Relaxed structures from a DFT study of a vacancy of O next to interstitial H in In2O3 (Ia-3)

They can include metastable forms, forms that only their symmetry keeps from distorting, and reference structures, such as a clean host or a free molecule. Many lattices were held, and may come from another functional. Learned potentials proposed many of the starting structures, and made any amorphous part.

A supercell with the defect (1 H, 64 In and 95 O atoms, charge +1), relaxed in r2SCAN:
160
Lattice="0 -10.157 -10.157 0 -10.157 10.157 -10.157 0 10.157" pbc="T T T"
In -2.194 -10.154 -7.614
O -0.968 -11.582 -6.417
O -1.422 -8.814 -6.049
In -2.542 -12.352 -5.079
In -0.003 -10.157 -5.078
In 0.001 -5.079 -5.079
O -1.429 -13.894 -4.111
O -3.652 -8.812 -4.109
O -4.113 -11.58 -3.737
O -1.344 -11.124 -3.652
O -0.973 -6.502 -3.738
In -0.014 -12.694 -2.88
In -2.203 -15.235 -2.54
In -2.886 -10.156 -2.539
In -2.202 -5.077 -2.54
In -0.008 -17.781 -2.204
In -5.083 -12.696 -2.197
In 0.001 -7.618 -2.201
O -3.738 -14.263 -1.419
O -6.423 -11.124 -1.42
O -1.343 -9.186 -1.427
O -0.969 -13.811 -1.341
O -4.125 -8.714 -1.336
O -1.001 -3.654 -1.344
O -1.42 -16.578 -0.971
O -3.657 -11.49 -0.969
O -1.437 -6.413 -0.973
In -0.013 -15.237 0.001
In -2.544 -13.034 0
In -7.62 -12.356 0.001
In -10.153 -10.153 0.002
In -5.082 -10.158 0.002
In 0 -10.156 -0.004
In -2.533 -7.966 -0.002
In -5.042 -5.106 0.02
In -0.004 -5.08 0.001
In -2.536 -2.871 0.01
O -3.654 -16.577 0.968
O -1.419 -11.5 0.963
O -6.502 -8.804 0.968
O -3.644 -6.424 0.974
O -1.424 -1.335 0.971
O -0.964 -18.886 1.341
O -6.052 -11.578 1.35
O -0.966 -8.735 1.337
O -4.12 -3.654 1.331
O -1.335 -14.264 1.424
O -4.11 -13.813 1.35
O -8.815 -11.124 1.422
O -3.737 -9.188 1.42
O -6.413 -6.036 1.404
O -1.348 -4.106 1.423
In 0.001 -12.698 2.192
In -5.074 -7.626 2.203
In 0.001 -2.536 2.197
In -2.88 -15.237 2.539
In -7.279 -10.158 2.541
In -2.193 -10.155 2.533
In -2.879 -5.075 2.548
In -5.079 -12.693 2.886
In -10.154 -7.618 2.881
In 0 -7.62 2.878
In -5.079 -2.541 2.889
O -3.733 -11.124 3.644
O -1.345 -6.052 3.649
O -4.105 -16.66 3.74
O -1.339 -16.201 3.652
O -6.424 -14.266 3.704
O -9.189 -13.812 3.733
O -0.96 -11.579 3.729
O -8.815 -9.191 3.658
O -6.052 -8.734 3.739
O -4.113 -6.502 3.735
O -6.419 -4.114 3.653
O -3.738 -0.969 3.652
O -3.66 -13.891 4.12
O -6.499 -11.503 4.124
O -1.423 -8.816 4.107
O -8.73 -6.422 4.108
O -3.655 -3.738 4.106
In -2.534 -17.433 5.076
In -5.064 -15.235 5.082
In -7.63 -13.033 5.082
In -2.519 -12.35 5.058
In -5.072 -10.145 5.064
In -7.622 -7.965 5.086
In -2.54 -7.276 5.077
In -5.081 -5.081 5.082
In -0.019 -5.077 5.062
In -7.619 -2.882 5.079
In -5.077 -0.002 5.078
O -6.487 -16.604 6.006
O -1.428 -13.893 6.048
O -3.657 -8.811 6.044
O -8.74 -11.508 6.055
O -6.506 -6.428 6.052
O -4.089 -11.571 6.385
O -9.187 -8.741 6.422
O -0.971 -6.501 6.418
O -6.051 -3.658 6.42
O -6.418 -19.342 6.503
O -3.742 -16.196 6.51
O -8.828 -14.273 6.487
O -6.085 -13.846 6.547
O -1.336 -11.123 6.496
O -6.414 -9.208 6.518
O -3.74 -6.049 6.502
O -8.821 -4.11 6.501
In -5.07 -17.778 7.27
In -0.003 -12.696 7.277
In -5.083 -7.616 7.28
In -7.33 -15.338 7.512
In -7.957 -10.172 7.616
In -2.861 -10.134 7.602
In -7.28 -5.079 7.62
In -5.006 -12.655 7.91
O -8.812 -16.196 8.731
O -3.803 -14.249 8.732
O -6.412 -11.238 8.724
O -1.338 -9.183 8.735
O -8.823 -6.05 8.734
O -6.059 -16.569 8.788
O -9.176 -11.591 8.82
O -4.113 -8.742 8.812
O -6.051 -6.502 8.822
O -9.195 -1.424 8.816
O -8.729 -18.962 9.182
O -3.634 -11.489 9.171
O -8.721 -8.829 9.183
O -6.504 -3.737 9.19
H -6.516 -13.881 9.386
In -7.624 -17.428 10.162
In -7.624 -12.346 10.178
In -5.066 -10.163 10.156
In -2.538 -7.959 10.16
In -7.619 -7.277 10.158
In -5.081 -5.077 10.159
O -8.705 -13.903 11.094
O -6.496 -8.827 11.112
O -8.737 -3.74 11.127
O -9.185 -16.65 11.496
O -6.04 -11.591 11.487
O -9.189 -6.504 11.497
O -8.811 -11.131 11.579
O -3.734 -9.192 11.578
O -6.42 -6.048 11.592
In -5.074 -7.619 12.351
In -7.957 -15.239 12.702
In -7.269 -10.158 12.692
In -7.96 -5.081 12.703
O -8.816 -9.195 13.799
O -9.185 -13.815 13.88
O -6.042 -8.741 13.885
O -6.503 -11.5 14.26
O -8.736 -6.423 14.271
In -10.153 -10.157 15.231
In -7.621 -7.985 15.213
O -8.732 -11.499 16.203
O -9.185 -8.732 16.572
In -7.96 -10.16 17.773
